Relaxed crystal structures

Hf3N4 (R-3m), relaxed in r2SCAN:
{"group": "R-3m", "cell": {"a": 3.478, "c": 27.067}, "sites": [["Hf", "3a", 0, 0, 0], ["Hf", "6c", 0, 0, 0.22], ["N", "6c", 0, 0, 0.2954], ["N", "6c", 0, 0, 0.1286]]}

Hf3N4 (Pbam), relaxed in r2SCAN:
{"group": "Pbam", "cell": {"a": 5.466, "b": 9.481, "c": 3.208}, "sites": [["Hf", "2a", 0, 0, 0], ["Hf", "4h", 0.0631, 0.329, 0.5], ["N", "4h", 0.2587, 0.0352, 0.5], ["N", "4g", 0.3461, 0.2875, 0]]}

Hf3N4 (Imma), relaxed in PBEsol:
{"group": "Imma", "cell": {"a": 6.317, "b": 12.866, "c": 8.996}, "sites": [["Hf", "4a", 0, 0, 0], ["Hf", "4e", 0, 0.25, 0.9695], ["Hf", "8g", 0.25, 0.1273, 0.25], ["Hf", "8h", 0, 0.117, 0.6205], ["N", "4e", 0, 0.25, 0.2341], ["N", "4e", 0, 0.25, 0.7377], ["N", "8h", 0, 0.014, 0.2426], ["N", "16j", 0.2312, 0.125, 1.0073]]}

Hf3N4 (Pnma), relaxed in PBEsol:
{"group": "Pnma", "cell": {"a": 10.263, "b": 3.088, "c": 10.307}, "sites": [["Hf", "4c", 0.3646, 0.25, 0.4194], ["Hf", "4c", 0.1399, 0.25, 0.2114], ["Hf", "4c", 0.1055, 0.25, 0.5879], ["N", "4c", 0.978, 0.25, 0.8848], ["N", "4c", 0.2226, 0.25, 0.7727], ["N", "4c", 0.2476, 0.25, 0.0294], ["N", "4c", 0.0285, 0.25, 0.3857]]}

Hf3N4 (Imma), relaxed in r2SCAN:
{"group": "Imma", "cell": {"a": 6.348, "b": 12.923, "c": 9.029}, "sites": [["Hf", "4a", 0, 0, 0], ["Hf", "4e", 0, 0.25, 0.9692], ["Hf", "8g", 0.25, 0.1271, 0.25], ["Hf", "8h", 0, 0.1173, 0.6205], ["N", "4e", 0, 0.25, 0.2334], ["N", "4e", 0, 0.25, 0.7378], ["N", "8h", 0, 0.014, 0.2429], ["N", "16j", 0.2313, 0.1248, 0.007]]}
